Relaxed structures from a DFT study of a C dangling bond (backed by three C) near the interface of SiO2 on diamond(111)

They can include metastable forms and reference structures, such as a clean host or a free molecule. Learned potentials proposed many of the starting structures, and made any amorphous part.

A reaction's end (C200H5O66Si24, net moment 1 μB), relaxed in r2SCAN:
295
Lattice="10.0686 0 0 1.2586 10.8996 0 0.5318 0.5294 20.6019" pbc="T T T"
C 0.132 0.125 0.7
C 2.662 0.123 0.716
C 5.164 0.108 0.669
C 7.684 0.12 0.694
C 1.386 2.309 0.711
C 3.906 2.309 0.679
C 6.424 2.3 0.687
C 8.959 2.3 0.738
C 2.636 4.502 0.729
C 5.162 4.492 0.703
C 7.688 4.477 0.7
C 8.925 6.639 0.736
C 1.375 6.655 0.684
C 3.895 6.683 0.725
C 6.42 6.674 0.718
C 2.656 8.849 0.689
C 5.163 8.842 0.738
C 7.671 8.83 0.712
C 10.193 8.834 0.678
C 10.197 4.481 0.865
C 2.651 1.579 1.217
C 5.164 1.573 1.173
C 7.684 1.572 1.224
C 10.205 1.576 1.228
C 1.381 3.763 1.245
C 3.906 3.763 1.217
C 6.42 3.756 1.209
C 8.947 3.758 1.246
C 2.637 5.947 1.216
C 5.16 5.943 1.243
C 7.673 5.928 1.222
C 10.195 5.925 1.242
C 1.389 8.115 1.189
C 3.906 8.127 1.232
C 6.415 8.119 1.237
C 8.933 8.108 1.22
C 2.65 10.297 1.234
C 5.17 10.291 1.221
C 7.681 10.292 1.223
C 10.199 10.291 1.193
C 5.163 1.575 2.743
C 2.651 1.579 2.763
C 7.679 1.572 2.762
C 10.204 1.575 2.768
C 1.393 3.754 2.79
C 3.907 3.758 2.763
C 6.42 3.755 2.76
C 8.933 3.754 2.788
C 2.64 5.943 2.765
C 5.161 5.938 2.775
C 7.675 5.931 2.768
C 10.199 5.942 2.786
C 1.389 8.117 2.751
C 3.9 8.121 2.77
C 6.423 8.116 2.772
C 8.939 8.116 2.764
C 2.649 10.297 2.768
C 5.169 10.302 2.764
C 7.68 10.296 2.763
C 10.198 10.291 2.75
C 6.42 0.85 3.272
C 8.94 0.846 3.272
C 1.391 0.851 3.281
C 3.908 0.853 3.274
C 2.651 3.03 3.287
C 5.163 3.028 3.271
C 7.676 3.026 3.283
C 10.198 3.027 3.292
C 1.389 5.213 3.291
C 3.901 5.212 3.279
C 6.418 5.208 3.282
C 8.936 5.21 3.289
C 2.644 7.394 3.278
C 5.161 7.393 3.284
C 7.679 7.388 3.281
C 10.199 7.394 3.281
C 1.387 9.569 3.27
C 3.907 9.573 3.282
C 6.423 9.572 3.281
C 8.941 9.569 3.274
C 8.939 0.847 4.815
C 1.39 0.851 4.82
C 3.907 0.854 4.82
C 6.42 0.851 4.816
C 2.65 3.03 4.828
C 5.162 3.028 4.819
C 7.677 3.027 4.822
C 10.198 3.028 4.827
C 1.39 5.212 4.828
C 3.903 5.21 4.821
C 6.42 5.209 4.821
C 8.938 5.211 4.824
C 2.645 7.392 4.82
C 5.163 7.391 4.822
C 7.682 7.39 4.82
C 10.2 7.394 4.822
C 1.388 9.57 4.814
C 3.907 9.573 4.821
C 6.424 9.572 4.819
C 8.941 9.571 4.817
C 1.389 2.303 5.338
C 3.905 2.305 5.341
C 6.42 2.301 5.336
C 8.936 2.299 5.334
C 2.648 4.485 5.341
C 5.16 4.482 5.333
C 7.678 4.483 5.333
C 10.198 4.484 5.335
C 1.39 6.666 5.339
C 3.903 6.663 5.335
C 6.421 6.665 5.334
C 8.94 6.664 5.334
C 2.645 8.845 5.331
C 5.165 8.845 5.333
C 7.682 8.846 5.331
C 10.201 8.845 5.334
C 3.906 11.027 5.334
C 6.423 11.026 5.333
C 8.938 11.023 5.331
C 11.456 11.023 5.329
C 1.388 2.303 6.879
C 3.903 2.306 6.888
C 6.419 2.301 6.879
C 8.936 2.3 6.874
C 2.648 4.486 6.884
C 5.161 4.483 6.876
C 7.679 4.484 6.868
C 10.198 4.485 6.87
C 1.391 6.665 6.881
C 3.905 6.663 6.877
C 6.424 6.666 6.873
C 8.941 6.663 6.871
C 2.646 8.845 6.87
C 5.167 8.846 6.87
C 7.684 8.847 6.87
C 10.203 8.844 6.876
C 3.905 11.026 6.875
C 6.422 11.026 6.874
C 8.938 11.023 6.876
C 11.457 11.023 6.869
C 2.641 1.578 7.401
C 5.161 1.578 7.397
C 7.677 1.573 7.397
C 10.197 1.574 7.389
C 1.389 3.759 7.386
C 3.903 3.761 7.404
C 6.42 3.758 7.382
C 8.938 3.756 7.375
C 2.646 5.94 7.403
C 5.167 5.935 7.388
C 7.679 5.939 7.384
C 10.203 5.938 7.387
C 1.394 8.116 7.398
C 3.904 8.118 7.377
C 6.43 8.124 7.385
C 8.942 8.116 7.379
C 2.644 10.3 7.383
C 5.166 10.299 7.384
C 7.678 10.3 7.391
C 10.2 10.297 7.386
C 5.156 1.579 8.944
C 10.193 1.576 8.932
C 1.385 3.76 8.919
C 6.424 3.759 8.915
C 8.938 3.764 8.902
C 5.174 5.94 8.931
C 7.689 5.934 8.926
C 10.195 5.934 8.927
C 3.909 8.13 8.904
C 6.434 8.125 8.929
C 8.943 8.115 8.91
C 2.652 10.293 8.921
C 5.155 10.295 8.918
C 7.678 10.301 8.94
C 10.198 10.296 8.926
C 2.638 1.578 8.956
C 7.677 1.576 8.952
C 3.902 3.761 8.962
C 2.645 5.941 8.961
C 1.396 8.113 8.956
C 3.886 0.848 9.448
C 7.695 3.034 9.428
C 10.182 3.033 9.419
C 6.436 5.215 9.449
C 8.941 5.208 9.412
C 5.181 7.412 9.401
C 7.687 7.382 9.444
C 10.204 7.379 9.446
C 1.395 9.563 9.447
C 3.906 9.571 9.409
C 8.939 9.574 9.427
C 1.383 0.843 9.461
C 8.932 0.85 9.453
C 6.416 0.854 9.473
C 2.639 3.033 9.471
C 5.159 3.032 9.453
C 1.377 5.214 9.46
C 3.91 5.217 9.466
C 2.663 7.402 9.47
C 6.413 9.575 9.459
H 8.939 5.197 10.497
H 3.906 9.565 10.493
O 10.127 3.048 10.817
O 7.748 3.054 10.829
O 5.226 7.475 10.782
O 8.942 9.586 10.831
O 1.394 0.807 10.891
O 3.825 0.825 10.852
O 8.915 0.845 10.861
O 6.4 0.857 10.901
O 2.627 3.037 10.889
O 5.158 3.028 10.868
O 1.321 5.219 10.886
O 3.93 5.234 10.892
O 6.486 5.213 10.882
O 7.706 7.341 10.863
O 10.205 7.336 10.861
O 2.711 7.457 10.903
O 1.431 9.534 10.861
O 6.368 9.574 10.891
Si 1.32 3.732 11.522
Si 6.465 3.716 11.502
Si 4.024 6.727 11.501
Si 8.96 8.129 11.493
Si 11.418 10.994 11.537
Si 6.356 11.052 11.556
O 4.446 6.821 13.032
O 1.072 3.622 13.086
O 6.568 3.579 13.081
O 9.005 8.346 13.066
O 11.324 10.908 13.127
O 6.196 11.105 13.158
O 7.193 6.796 14.025
Si 5.573 6.575 14.168
Si 5.872 3.629 14.536
Si 8.462 7.753 14.453
Si 0.876 3.288 14.646
Si 4.909 0.799 14.679
O 4.787 2.429 14.669
O 5.197 5.082 14.669
Si 11.508 11.11 14.719
O 0.777 1.701 14.937
O 9.745 7.009 15.122
O 9.556 3.885 15.231
O 6.369 0.577 15.307
O 2.203 3.954 15.291
O 5.214 7.656 15.285
O 2.568 10.1 15.287
O 8.132 8.956 15.5
O 10.126 10.803 15.514
O 5.028 10.971 15.588
O 7.01 3.616 15.667
Si 8.622 10.431 16.003
Si 8.383 4.124 16.323
O 3.319 6.245 16.431
Si 3.771 10.259 16.356
Si 2.453 4.893 16.579
Si 9.881 6.509 16.658
Si 4.483 7.334 16.671
O 8.476 5.681 16.84
O 11.051 5.445 16.904
O 4.019 8.822 17.08
O 10.273 7.757 17.642
O 8.425 10.603 17.606
O 3.272 11.13 17.635
O 8.479 3.267 17.684
O 3.093 3.871 17.667
O 5.563 6.668 17.676
H 10.643 4.76 18.781
Si 3.164 3.626 19.245
Si 10.626 7.852 19.222
Si 8.254 10.77 19.194
Si 3.204 10.889 19.223
Si 8.288 3.497 19.251
Si 5.676 6.532 19.26
H 10.682 5.01 19.478
O 5.681 0.577 19.838
O 10.706 9.345 19.844
O 3.241 0.644 19.911
O 8.228 0.646 19.881
O 0.661 0.667 19.896
O 6.963 2.819 19.873
O 1.897 2.872 19.896
O 4.439 2.858 19.86
O 5.688 5.041 19.875
O 8.259 4.992 19.88
O 3.124 5.074 19.933
O 1.867 7.139 19.855
O 9.425 7.099 19.949
O 4.421 7.274 19.924
O 6.945 7.258 19.908
O 8.173 9.324 19.901
O 3.237 9.393 19.862
O 9.55 2.828 19.954
H 5.696 9.368 20.254

A reaction's end (C200H5O66Si24, net moment 1 μB), relaxed in r2SCAN:
295
Lattice="10.0686 0 0 1.2586 10.8996 0 0.5318 0.5294 20.6019" pbc="T T T"
C 0.133 0.125 0.701
C 2.662 0.122 0.716
C 5.164 0.107 0.669
C 7.684 0.119 0.694
C 1.388 2.311 0.715
C 3.908 2.307 0.681
C 6.424 2.299 0.688
C 8.958 2.3 0.743
C 2.636 4.499 0.731
C 5.163 4.491 0.701
C 7.69 4.473 0.702
C 8.928 6.637 0.738
C 1.373 6.654 0.685
C 3.895 6.682 0.725
C 6.421 6.673 0.717
C 2.656 8.848 0.688
C 5.163 8.841 0.737
C 7.672 8.829 0.712
C 10.194 8.835 0.68
C 10.198 4.479 0.765
C 2.652 1.577 1.216
C 5.164 1.571 1.174
C 7.684 1.57 1.224
C 10.206 1.575 1.229
C 3.907 3.762 1.216
C 6.42 3.755 1.208
C 2.637 5.946 1.215
C 5.16 5.942 1.242
C 7.673 5.927 1.221
C 10.195 5.924 1.249
C 1.39 8.115 1.188
C 3.907 8.126 1.231
C 6.415 8.118 1.236
C 8.934 8.108 1.22
C 2.651 10.296 1.234
C 5.17 10.289 1.22
C 7.681 10.291 1.223
C 10.199 10.29 1.194
C 1.381 3.762 1.254
C 8.947 3.757 1.253
C 5.163 1.573 2.744
C 2.651 1.578 2.763
C 7.68 1.571 2.763
C 10.204 1.574 2.769
C 1.391 3.754 2.783
C 3.907 3.757 2.762
C 6.421 3.754 2.759
C 8.936 3.754 2.781
C 2.64 5.942 2.764
C 5.161 5.937 2.774
C 7.676 5.929 2.767
C 10.2 5.938 2.779
C 1.389 8.116 2.75
C 3.9 8.12 2.769
C 6.424 8.115 2.771
C 8.94 8.114 2.763
C 2.649 10.296 2.768
C 5.17 10.3 2.764
C 7.68 10.295 2.763
C 10.199 10.29 2.75
C 1.391 0.85 3.281
C 6.421 0.849 3.272
C 8.94 0.845 3.272
C 3.909 0.852 3.274
C 2.65 3.03 3.285
C 5.163 3.027 3.27
C 7.678 3.026 3.281
C 10.198 3.027 3.291
C 1.389 5.211 3.29
C 3.901 5.211 3.278
C 6.419 5.207 3.282
C 8.937 5.208 3.288
C 2.644 7.392 3.278
C 5.162 7.391 3.284
C 7.68 7.387 3.28
C 10.2 7.391 3.278
C 1.388 9.567 3.27
C 3.908 9.572 3.281
C 6.423 9.57 3.281
C 8.941 9.568 3.274
C 1.39 0.85 4.82
C 6.42 0.85 4.816
C 8.939 0.846 4.815
C 3.908 0.853 4.82
C 2.649 3.03 4.826
C 5.163 3.027 4.819
C 7.677 3.026 4.821
C 10.198 3.027 4.826
C 1.39 5.211 4.826
C 3.903 5.209 4.82
C 6.42 5.208 4.821
C 8.938 5.21 4.822
C 2.645 7.391 4.819
C 5.163 7.39 4.821
C 7.682 7.389 4.819
C 10.201 7.392 4.82
C 1.388 9.568 4.814
C 3.907 9.572 4.821
C 6.424 9.571 4.819
C 8.942 9.569 4.817
C 1.389 2.302 5.338
C 3.905 2.304 5.34
C 6.42 2.3 5.335
C 8.937 2.298 5.333
C 2.648 4.484 5.34
C 5.161 4.481 5.332
C 7.678 4.482 5.332
C 10.199 4.483 5.335
C 1.39 6.665 5.338
C 3.904 6.662 5.334
C 6.422 6.664 5.333
C 8.941 6.663 5.333
C 2.645 8.844 5.33
C 5.166 8.844 5.332
C 7.683 8.845 5.33
C 10.201 8.843 5.333
C 3.907 11.026 5.334
C 6.423 11.025 5.333
C 8.938 11.022 5.331
C 11.456 11.022 5.329
C 1.388 2.302 6.878
C 3.903 2.305 6.887
C 6.42 2.3 6.878
C 8.937 2.299 6.874
C 2.648 4.485 6.883
C 5.162 4.482 6.875
C 7.68 4.483 6.867
C 10.199 4.484 6.87
C 1.391 6.664 6.88
C 3.905 6.662 6.876
C 6.425 6.665 6.873
C 8.942 6.662 6.87
C 2.647 8.844 6.87
C 5.167 8.845 6.869
C 7.684 8.846 6.87
C 10.203 8.842 6.876
C 3.905 11.025 6.875
C 6.422 11.025 6.874
C 8.938 11.022 6.877
C 11.457 11.022 6.869
C 2.642 1.577 7.401
C 5.161 1.577 7.397
C 7.677 1.572 7.397
C 10.197 1.573 7.389
C 1.389 3.758 7.386
C 3.903 3.759 7.404
C 6.421 3.757 7.382
C 8.938 3.754 7.375
C 2.647 5.939 7.402
C 5.167 5.934 7.388
C 7.679 5.938 7.384
C 10.203 5.937 7.387
C 1.394 8.115 7.398
C 3.904 8.116 7.377
C 6.431 8.123 7.385
C 8.943 8.115 7.379
C 2.644 10.299 7.383
C 5.167 10.298 7.383
C 7.678 10.299 7.392
C 10.2 10.295 7.387
C 5.157 1.578 8.943
C 10.193 1.575 8.932
C 1.385 3.758 8.92
C 6.424 3.758 8.915
C 8.938 3.763 8.902
C 5.174 5.939 8.93
C 7.689 5.933 8.925
C 10.195 5.932 8.926
C 3.91 8.129 8.903
C 6.434 8.124 8.929
C 8.944 8.113 8.91
C 2.652 10.291 8.921
C 5.156 10.294 8.918
C 7.678 10.299 8.941
C 10.198 10.294 8.927
C 2.638 1.577 8.956
C 7.677 1.575 8.952
C 3.902 3.76 8.962
C 2.645 5.94 8.961
C 1.397 8.112 8.956
C 3.886 0.846 9.447
C 7.694 3.033 9.428
C 10.182 3.031 9.42
C 6.436 5.214 9.448
C 8.941 5.207 9.411
C 5.181 7.41 9.4
C 7.687 7.381 9.444
C 10.205 7.377 9.445
C 1.396 9.561 9.447
C 3.906 9.57 9.408
C 8.94 9.572 9.429
C 1.384 0.842 9.461
C 8.932 0.849 9.453
C 6.416 0.852 9.473
C 2.639 3.032 9.472
C 5.159 3.03 9.452
C 1.377 5.213 9.46
C 3.91 5.216 9.465
C 2.664 7.401 9.469
C 6.413 9.573 9.459
H 8.939 5.197 10.496
H 3.906 9.563 10.493
O 10.127 3.047 10.819
O 7.747 3.054 10.83
O 5.227 7.474 10.78
O 8.942 9.582 10.836
O 1.394 0.807 10.89
O 3.825 0.824 10.852
O 8.914 0.844 10.861
O 6.4 0.856 10.901
O 2.626 3.036 10.891
O 5.157 3.026 10.867
O 1.322 5.219 10.886
O 3.931 5.232 10.891
O 6.485 5.213 10.881
O 7.707 7.338 10.864
O 10.207 7.333 10.859
O 2.712 7.456 10.902
O 1.431 9.533 10.863
O 6.368 9.572 10.891
Si 1.319 3.732 11.524
Si 6.463 3.716 11.501
Si 4.025 6.726 11.5
Si 8.963 8.122 11.495
Si 11.418 10.995 11.537
Si 6.356 11.05 11.556
O 4.45 6.82 13.03
O 1.071 3.628 13.09
O 6.558 3.585 13.081
O 9.017 8.317 13.072
O 11.326 10.917 13.128
O 6.194 11.102 13.157
O 7.19 6.79 14.043
Si 5.567 6.574 14.174
Si 5.86 3.631 14.535
Si 8.471 7.736 14.464
Si 4.908 0.797 14.678
O 4.781 2.426 14.668
Si 0.864 3.303 14.651
O 5.182 5.082 14.675
Si 11.508 11.122 14.72
O 0.771 1.715 14.941
O 9.744 6.979 15.144
O 9.546 3.9 15.242
O 6.368 0.57 15.304
O 2.171 3.994 15.309
O 5.198 7.655 15.287
O 2.568 10.111 15.287
O 8.148 8.95 15.5
O 10.127 10.811 15.515
O 5.028 10.971 15.589
O 6.999 3.619 15.663
Si 8.625 10.429 16.003
Si 8.367 4.12 16.331
O 3.292 6.26 16.448
Si 3.77 10.265 16.358
Si 2.437 4.903 16.612
Si 9.87 6.499 16.691
Si 4.471 7.339 16.676
O 8.464 5.671 16.866
O 11.041 5.444 17.008
O 4.016 8.829 17.085
O 10.256 7.771 17.646
O 8.425 10.603 17.605
O 3.271 11.137 17.636
O 8.446 3.241 17.679
O 3.11 3.868 17.666
O 5.554 6.667 17.675
H 10.533 4.493 18.814
Si 8.285 3.491 19.247
Si 3.172 3.622 19.245
Si 10.623 7.858 19.223
Si 8.254 10.769 19.194
Si 3.204 10.889 19.224
Si 5.675 6.531 19.259
O 5.682 0.576 19.838
O 10.707 9.348 19.846
O 3.241 0.645 19.911
O 8.228 0.647 19.88
O 0.661 0.668 19.896
O 6.962 2.818 19.876
O 1.896 2.878 19.895
O 4.442 2.854 19.862
O 5.69 5.039 19.873
O 8.269 4.989 19.876
O 3.12 5.071 19.931
O 1.863 7.135 19.852
O 9.428 7.095 19.949
O 4.419 7.272 19.924
O 6.945 7.255 19.906
O 8.175 9.322 19.899
O 3.237 9.393 19.861
O 9.549 2.825 19.955
H 10.728 5.006 20.274
H 5.696 9.368 20.253

A reaction's end (C200H3O66Si24, net moment 1 μB), relaxed in r2SCAN:
293
Lattice="10.0686 0 0 1.2586 10.8996 0 0.5318 0.5294 20.6019" pbc="T T T"
C 0.136 0.129 0.697
C 2.665 0.126 0.712
C 5.168 0.111 0.664
C 7.689 0.123 0.688
C 1.388 2.315 0.706
C 3.911 2.311 0.676
C 6.429 2.303 0.681
C 8.966 2.306 0.729
C 2.639 4.505 0.723
C 5.166 4.495 0.696
C 7.696 4.48 0.689
C 8.929 6.64 0.73
C 1.378 6.656 0.678
C 3.898 6.686 0.722
C 6.423 6.677 0.708
C 5.166 8.845 0.732
C 7.675 8.833 0.706
C 10.197 8.837 0.674
C 2.659 8.853 0.684
C 10.201 4.484 0.852
C 2.654 1.582 1.212
C 5.168 1.575 1.169
C 7.69 1.575 1.215
C 10.209 1.58 1.222
C 1.384 3.767 1.239
C 3.909 3.766 1.212
C 6.426 3.76 1.2
C 8.953 3.762 1.238
C 2.64 5.949 1.211
C 5.163 5.945 1.237
C 7.676 5.93 1.213
C 10.198 5.926 1.234
C 1.393 8.117 1.183
C 3.91 8.13 1.228
C 6.418 8.121 1.23
C 8.937 8.111 1.215
C 2.653 10.301 1.23
C 5.173 10.294 1.216
C 7.684 10.295 1.218
C 10.203 10.294 1.189
C 5.168 1.577 2.738
C 1.392 8.119 2.747
C 10.202 10.294 2.746
C 2.654 1.582 2.759
C 7.684 1.576 2.756
C 10.207 1.578 2.764
C 1.396 3.757 2.784
C 3.91 3.76 2.758
C 6.425 3.758 2.753
C 8.937 3.757 2.782
C 2.643 5.945 2.76
C 5.165 5.94 2.769
C 7.678 5.933 2.761
C 10.203 5.944 2.781
C 3.903 8.124 2.765
C 6.427 8.118 2.766
C 8.943 8.118 2.759
C 2.652 10.3 2.764
C 5.173 10.304 2.759
C 7.684 10.299 2.758
C 8.944 0.849 3.268
C 1.394 0.854 3.277
C 3.912 0.855 3.269
C 6.425 0.852 3.267
C 2.654 3.032 3.282
C 5.167 3.03 3.265
C 7.68 3.029 3.277
C 10.202 3.03 3.287
C 1.392 5.215 3.287
C 3.905 5.214 3.274
C 6.422 5.21 3.277
C 8.94 5.212 3.284
C 2.647 7.396 3.274
C 5.165 7.395 3.279
C 7.683 7.39 3.275
C 10.203 7.396 3.276
C 1.391 9.571 3.266
C 3.911 9.576 3.278
C 6.427 9.574 3.276
C 8.944 9.572 3.27
C 8.942 0.849 4.812
C 1.393 0.853 4.817
C 3.911 0.856 4.816
C 6.424 0.853 4.812
C 2.653 3.032 4.824
C 5.166 3.03 4.814
C 7.68 3.029 4.818
C 10.201 3.03 4.823
C 1.393 5.214 4.824
C 3.906 5.213 4.816
C 6.423 5.211 4.816
C 8.941 5.213 4.819
C 2.648 7.394 4.816
C 5.166 7.393 4.817
C 7.685 7.392 4.815
C 10.204 7.396 4.818
C 1.391 9.572 4.811
C 3.91 9.575 4.817
C 6.427 9.574 4.815
C 8.945 9.573 4.814
C 1.392 2.305 5.335
C 3.909 2.307 5.337
C 6.423 2.303 5.331
C 8.939 2.301 5.33
C 2.651 4.487 5.337
C 5.164 4.484 5.329
C 7.681 4.485 5.329
C 10.201 4.486 5.332
C 1.393 6.668 5.335
C 3.907 6.665 5.33
C 6.425 6.667 5.329
C 8.943 6.667 5.33
C 2.648 8.847 5.327
C 5.169 8.847 5.329
C 7.686 8.848 5.327
C 10.204 8.847 5.33
C 3.91 11.029 5.33
C 6.427 11.028 5.329
C 8.941 11.025 5.328
C 11.459 11.025 5.326
C 1.39 2.305 6.875
C 3.906 2.307 6.884
C 6.422 2.303 6.875
C 8.939 2.301 6.872
C 2.651 4.488 6.88
C 5.164 4.485 6.872
C 7.682 4.486 6.864
C 10.201 4.487 6.867
C 1.394 6.667 6.877
C 3.908 6.665 6.873
C 6.428 6.667 6.869
C 8.944 6.665 6.868
C 2.649 8.847 6.867
C 5.17 8.848 6.866
C 7.687 8.849 6.867
C 10.206 8.845 6.874
C 3.908 11.028 6.872
C 6.425 11.027 6.871
C 8.941 11.025 6.875
C 11.459 11.025 6.867
C 2.644 1.58 7.398
C 5.164 1.579 7.394
C 7.679 1.575 7.395
C 10.199 1.576 7.386
C 1.391 3.761 7.383
C 3.905 3.762 7.401
C 6.423 3.759 7.379
C 8.94 3.757 7.373
C 2.649 5.942 7.399
C 5.17 5.937 7.384
C 7.682 5.94 7.381
C 10.206 5.94 7.384
C 1.397 8.118 7.395
C 3.907 8.119 7.373
C 6.434 8.126 7.382
C 8.945 8.118 7.377
C 2.647 10.301 7.38
C 5.169 10.301 7.38
C 7.682 10.301 7.39
C 10.202 10.298 7.386
C 5.159 1.58 8.94
C 10.196 1.577 8.93
C 1.387 3.761 8.917
C 6.426 3.76 8.913
C 8.94 3.765 8.901
C 5.176 5.941 8.926
C 7.692 5.935 8.922
C 10.198 5.934 8.923
C 3.913 8.131 8.9
C 6.437 8.126 8.926
C 8.946 8.115 8.91
C 2.655 10.294 8.918
C 5.158 10.296 8.914
C 7.681 10.301 8.941
C 10.2 10.296 8.928
C 2.64 1.579 8.953
C 7.679 1.577 8.951
C 3.905 3.762 8.958
C 2.648 5.942 8.957
C 1.4 8.114 8.954
C 3.889 0.849 9.444
C 5.161 3.033 9.449
C 7.696 3.036 9.429
C 10.184 3.034 9.418
C 6.438 5.216 9.445
C 8.943 5.209 9.408
C 5.184 7.412 9.397
C 7.69 7.382 9.442
C 10.208 7.379 9.443
C 1.399 9.564 9.446
C 3.909 9.572 9.405
C 8.942 9.573 9.433
C 1.386 0.844 9.458
C 6.418 0.854 9.472
C 8.935 0.851 9.452
C 2.641 3.034 9.469
C 1.379 5.215 9.457
C 3.913 5.218 9.461
C 2.667 7.403 9.467
C 6.416 9.575 9.456
H 8.942 5.2 10.493
H 3.909 9.566 10.49
O 3.827 0.826 10.848
O 7.746 3.058 10.832
O 10.129 3.05 10.817
O 5.23 7.476 10.777
O 8.944 9.577 10.844
O 1.397 0.81 10.887
O 8.915 0.846 10.859
O 6.401 0.856 10.9
O 2.627 3.039 10.889
O 5.158 3.028 10.864
O 1.324 5.221 10.883
O 3.933 5.232 10.885
O 6.486 5.216 10.877
O 7.709 7.337 10.861
O 10.211 7.333 10.856
O 2.717 7.457 10.9
O 1.435 9.537 10.863
O 6.369 9.572 10.886
Si 1.321 3.736 11.523
Si 6.46 3.721 11.503
Si 4.03 6.724 11.497
Si 8.966 8.113 11.5
Si 11.421 10.999 11.535
Si 6.356 11.049 11.553
O 4.459 6.804 13.025
O 1.072 3.638 13.09
O 6.539 3.6 13.086
O 9.023 8.267 13.082
O 11.327 10.932 13.126
O 6.189 11.093 13.152
O 7.172 6.786 14.089
Si 5.548 6.564 14.196
Si 5.836 3.626 14.542
Si 8.481 7.706 14.487
Si 4.901 0.785 14.674
O 4.764 2.414 14.661
Si 0.829 3.329 14.651
O 5.156 5.074 14.7
Si 11.502 11.142 14.719
O 0.749 1.741 14.945
O 9.5 3.923 15.217
O 9.746 6.936 15.178
O 6.361 0.556 15.298
O 2.105 4.05 15.334
O 5.129 7.639 15.296
O 2.562 10.132 15.285
O 8.17 8.937 15.505
O 10.122 10.823 15.51
O 5.027 10.958 15.589
O 6.968 3.598 15.679
Si 8.626 10.425 15.999
Si 8.337 4.122 16.329
Si 3.761 10.27 16.36
O 3.192 6.287 16.505
Si 2.365 4.908 16.673
Si 9.842 6.464 16.736
Si 4.41 7.335 16.692
O 8.409 5.674 16.873
O 3.987 8.836 17.096
O 10.959 5.367 17.158
O 10.257 7.762 17.645
O 8.426 10.605 17.601
O 3.273 11.152 17.634
O 8.471 3.249 17.675
O 3.104 3.859 17.665
O 5.51 6.655 17.67
Si 8.296 3.497 19.241
Si 3.171 3.624 19.244
Si 10.629 7.855 19.221
Si 8.258 10.773 19.189
Si 3.206 10.896 19.22
Si 5.668 6.532 19.252
O 5.686 0.58 19.834
O 1.869 7.136 19.848
O 10.711 9.348 19.841
O 0.663 0.673 19.893
O 3.243 0.651 19.907
O 8.233 0.651 19.874
O 6.971 2.824 19.869
O 9.567 2.845 19.943
O 1.894 2.887 19.889
O 4.445 2.857 19.859
O 5.692 5.042 19.869
O 8.28 4.996 19.864
O 3.125 5.076 19.924
O 9.429 7.099 19.943
O 4.419 7.277 19.923
O 6.942 7.258 19.894
O 8.178 9.326 19.895
O 3.24 9.399 19.857
H 5.698 9.372 20.249
